Relaxed structures: Fm-3m Al(111) on Pm-3m ErMg(110)

20 cells of Al(111) on 7 of ErMg(110), with [01-1] along [2-21]; the film is strained by +1.8% and −0.3% in the plane and −0.4% along its normal. The learned potential PET-MAD placed the film on the substrate, for up to three pairs of terminations. DFT then relaxed up to 6 Å on each side of the interface, with the rest of the substrate held and the rest of the film rigid, and the same atoms of each slab alone.

The interface (Al120Er35Mg35), relaxed in r2SCAN+rVV10:
190
Lattice="3.7485 10.6024 0 -11.2456 5.3012 0 0 0 38.4" pbc="T T F"
Mg -1.876 2.641 6.801
Mg -9.373 7.942 6.801
Mg -5.624 7.942 6.801
Mg -1.876 7.942 6.801
Mg 1.873 7.942 6.801
Mg -5.624 13.243 6.801
Mg -1.876 13.243 6.801
Er -7.498 5.29 6.955
Er -3.749 5.29 6.955
Er -0.001 5.29 6.955
Er -7.498 10.592 6.955
Er -3.749 10.592 6.955
Er -0.001 10.592 6.955
Er -7.498 15.893 6.955
Er -3.754 2.649 9.49
Er -0.005 2.649 9.49
Er -7.502 7.95 9.49
Er -3.753 7.95 9.49
Er -0.005 7.95 9.49
Er -7.502 13.251 9.49
Er -3.753 13.251 9.49
Mg -9.371 5.301 9.574
Mg -5.623 5.301 9.574
Mg -1.874 5.301 9.574
Mg 1.874 5.301 9.574
Mg -5.622 10.602 9.574
Mg -1.874 10.602 9.574
Mg 1.874 10.602 9.574
Er 0 0 12.224
Mg -5.623 2.651 12.224
Mg -1.874 2.651 12.224
Er -7.497 5.301 12.224
Er -3.748 5.301 12.224
Er 0 5.301 12.224
Mg -9.371 7.952 12.224
Mg -5.623 7.952 12.224
Mg -1.874 7.952 12.224
Mg 1.874 7.952 12.224
Er -7.497 10.602 12.224
Er -3.748 10.602 12.224
Er 0 10.602 12.224
Mg -5.623 13.253 12.224
Er -3.754 2.663 14.833
Mg -5.62 5.309 14.792
Er -7.507 7.946 14.821
Er -0.001 2.663 14.881
Mg -9.367 5.306 14.883
Mg -1.894 5.315 14.889
Er 0.02 7.935 14.886
Er -3.778 7.97 14.896
Mg -9.347 10.605 14.864
Mg -5.617 10.609 14.932
Mg -1.884 10.599 14.94
Mg 1.865 10.62 14.862
Er -3.725 13.248 14.897
Er -7.509 13.286 14.89
Er -7.386 5.254 17.439
Er -0.027 0.15 17.534
Mg -5.455 2.582 17.53
Mg -1.99 2.687 17.529
Er 0.031 5.206 17.511
Er -3.876 5.339 17.465
Mg -1.856 7.813 17.53
Mg -9.249 7.947 17.525
Mg -5.826 8.014 17.499
Er 0.056 10.511 17.546
Mg -5.643 13.416 17.549
Mg 1.878 7.959 17.619
Er -7.514 10.721 17.552
Er -3.747 10.597 17.733
Al -4.353 7.901 19.844
Al -3.721 3.285 19.929
Al -7.57 7.293 19.916
Al -9.35 9.55 19.948
Al -1.902 1.061 19.959
Al -0.877 3.754 20.05
Al -8.705 4.694 20.026
Al -5.641 5.31 19.952
Al -2.562 5.927 20.032
Al -3.15 13.282 19.951
Al -10.36 6.889 20.077
Al -1.749 8.776 20.106
Al 0.959 9.096 20.116
Al -6.381 9.771 20.115
Al -1.14 11.39 20.07
Al -8.465 12.092 20.126
Al -5.75 12.406 20.103
Al -7.554 14.69 20.145
Al 0.058 6.51 20.156
Al -3.764 10.57 20.53
Al -5.942 6.907 22.247
Al -2.215 2.698 22.298
Al 0.606 3.196 22.348
Al -6.915 4.276 22.316
Al -4.075 4.824 22.331
Al -8.785 6.351 22.335
Al -3.123 7.487 22.324
Al -7.843 8.973 22.334
Al -1.291 12.831 22.318
Al -0.355 0.55 22.389
Al -1.267 5.342 22.375
Al 1.558 5.818 22.374
Al -0.315 8.008 22.396
Al 2.462 8.491 22.399
Al 0.624 10.684 22.359
Al -6.902 11.632 22.424
Al -5.983 14.306 22.381
Al -5.056 9.507 22.502
Al -2.112 10.143 22.48
Al -4.111 12.272 22.469
Al -0.649 2.154 24.698
Al -5.335 3.744 24.698
Al -2.523 4.274 24.698
Al 0.288 4.804 24.698
Al -10.02 5.335 24.698
Al -7.209 5.865 24.698
Al -4.397 6.395 24.698
Al -1.586 6.925 24.698
Al 1.225 7.455 24.698
Al -9.083 7.985 24.698
Al -6.272 8.515 24.698
Al -3.46 9.045 24.698
Al -0.649 9.575 24.698
Al 2.162 10.106 24.698
Al -8.146 10.636 24.698
Al -5.335 11.166 24.698
Al -2.523 11.696 24.698
Al 0.288 12.226 24.698
Al -7.209 13.286 24.698
Al -4.397 13.816 24.698
Al -1.898 1.094 26.985
Al -3.773 3.214 26.985
Al -0.961 3.744 26.985
Al -8.458 4.804 26.985
Al -5.647 5.335 26.985
Al -2.836 5.865 26.985
Al -0.024 6.395 26.985
Al -10.332 6.925 26.985
Al -7.521 7.455 26.985
Al -4.71 7.985 26.985
Al -1.898 8.515 26.985
Al 0.913 9.045 26.985
Al -9.395 9.575 26.985
Al -6.584 10.106 26.985
Al -3.773 10.636 26.985
Al -0.961 11.166 26.985
Al -8.458 12.226 26.985
Al -5.647 12.756 26.985
Al -2.836 13.286 26.985
Al -7.521 14.877 26.985
Al -0.341 0.57 29.269
Al -2.216 2.69 29.269
Al 0.596 3.22 29.269
Al -6.901 4.28 29.269
Al -4.09 4.811 29.269
Al -1.278 5.341 29.269
Al 1.533 5.871 29.269
Al -8.775 6.401 29.269
Al -5.964 6.931 29.269
Al -3.153 7.461 29.269
Al -0.341 7.991 29.269
Al 2.47 8.521 29.269
Al -7.838 9.052 29.269
Al -5.027 9.582 29.269
Al -2.216 10.112 29.269
Al 0.596 10.642 29.269
Al -6.901 11.702 29.269
Al -4.09 12.232 29.269
Al -1.278 12.762 29.269
Al -5.964 14.353 29.269
Al -0.661 2.161 31.578
Al -5.346 3.751 31.578
Al -2.535 4.282 31.578
Al 0.276 4.812 31.578
Al -10.032 5.342 31.578
Al -7.221 5.872 31.578
Al -4.409 6.402 31.578
Al -1.598 6.932 31.578
Al 1.213 7.462 31.578
Al -9.095 7.992 31.578
Al -6.284 8.523 31.578
Al -3.472 9.053 31.578
Al -0.661 9.583 31.578
Al 2.151 10.113 31.578
Al -8.158 10.643 31.578
Al -5.346 11.173 31.578
Al -2.535 11.703 31.578
Al 0.276 12.233 31.578
Al -7.221 13.294 31.578
Al -4.409 13.824 31.578

The strained slab of Fm-3m Al(111) alone (Al120), relaxed in r2SCAN+rVV10:
120
Lattice="3.7485 10.6024 0 -11.2456 5.3012 0 0 0 25.6" pbc="T T F"
Al -1.893 1.071 7.064
Al -3.767 3.192 7.064
Al -0.955 3.722 7.064
Al -8.452 4.782 7.064
Al -5.641 5.312 7.064
Al -2.83 5.843 7.064
Al -0.018 6.373 7.064
Al -10.327 6.903 7.064
Al -7.515 7.433 7.064
Al -4.704 7.963 7.064
Al -1.893 8.493 7.064
Al 0.919 9.023 7.064
Al -9.39 9.553 7.064
Al -6.578 10.084 7.064
Al -3.767 10.614 7.064
Al -0.955 11.144 7.064
Al -8.452 12.204 7.064
Al -5.641 12.734 7.064
Al -2.83 13.264 7.064
Al -7.515 14.855 7.064
Al -0.331 0.545 9.373
Al -2.205 2.666 9.373
Al 0.606 3.196 9.373
Al -6.891 4.256 9.373
Al -4.08 4.786 9.373
Al -1.268 5.316 9.373
Al 1.543 5.846 9.373
Al -8.765 6.377 9.373
Al -5.954 6.907 9.373
Al -3.142 7.437 9.373
Al -0.331 7.967 9.373
Al 2.48 8.497 9.373
Al -7.828 9.027 9.373
Al -5.017 9.557 9.373
Al -2.205 10.087 9.373
Al 0.606 10.618 9.373
Al -6.891 11.678 9.373
Al -4.08 12.208 9.373
Al -1.268 12.738 9.373
Al -5.954 14.329 9.373
Al -0.652 2.148 11.657
Al -5.338 3.739 11.657
Al -2.526 4.269 11.657
Al 0.285 4.799 11.657
Al -10.023 5.329 11.657
Al -7.212 5.859 11.657
Al -4.401 6.389 11.657
Al -1.589 6.919 11.657
Al 1.222 7.449 11.657
Al -9.086 7.979 11.657
Al -6.275 8.509 11.657
Al -3.463 9.04 11.657
Al -0.652 9.57 11.657
Al 2.159 10.1 11.657
Al -8.149 10.63 11.657
Al -5.338 11.16 11.657
Al -2.526 11.69 11.657
Al 0.285 12.22 11.657
Al -7.212 13.281 11.657
Al -4.401 13.811 11.657
Al -1.902 1.088 13.944
Al -3.776 3.208 13.944
Al -0.964 3.739 13.944
Al -8.461 4.799 13.944
Al -5.65 5.329 13.944
Al -2.839 5.859 13.944
Al -0.027 6.389 13.944
Al -10.336 6.919 13.944
Al -7.524 7.449 13.944
Al -4.713 7.979 13.944
Al -1.902 8.509 13.944
Al 0.91 9.04 13.944
Al -9.399 9.57 13.944
Al -6.587 10.1 13.944
Al -3.776 10.63 13.944
Al -0.964 11.16 13.944
Al -8.461 12.22 13.944
Al -5.65 12.75 13.944
Al -2.839 13.281 13.944
Al -7.524 14.871 13.944
Al -0.344 0.564 16.228
Al -2.219 2.684 16.228
Al 0.593 3.215 16.228
Al -6.904 4.275 16.228
Al -4.093 4.805 16.228
Al -1.282 5.335 16.228
Al 1.53 5.865 16.228
Al -8.779 6.395 16.228
Al -5.967 6.925 16.228
Al -3.156 7.455 16.228
Al -0.344 7.986 16.228
Al 2.467 8.516 16.228
Al -7.841 9.046 16.228
Al -5.03 9.576 16.228
Al -2.219 10.106 16.228
Al 0.593 10.636 16.228
Al -6.904 11.697 16.228
Al -4.093 12.227 16.228
Al -1.282 12.757 16.228
Al -5.967 14.347 16.228
Al -0.664 2.155 18.537
Al -5.35 3.746 18.537
Al -2.538 4.276 18.537
Al 0.273 4.806 18.537
Al -10.035 5.336 18.537
Al -7.224 5.866 18.537
Al -4.412 6.396 18.537
Al -1.601 6.926 18.537
Al 1.21 7.457 18.537
Al -9.098 7.987 18.537
Al -6.287 8.517 18.537
Al -3.475 9.047 18.537
Al -0.664 9.577 18.537
Al 2.147 10.107 18.537
Al -8.161 10.637 18.537
Al -5.35 11.167 18.537
Al -2.538 11.697 18.537
Al 0.273 12.228 18.537
Al -7.224 13.288 18.537
Al -4.412 13.818 18.537
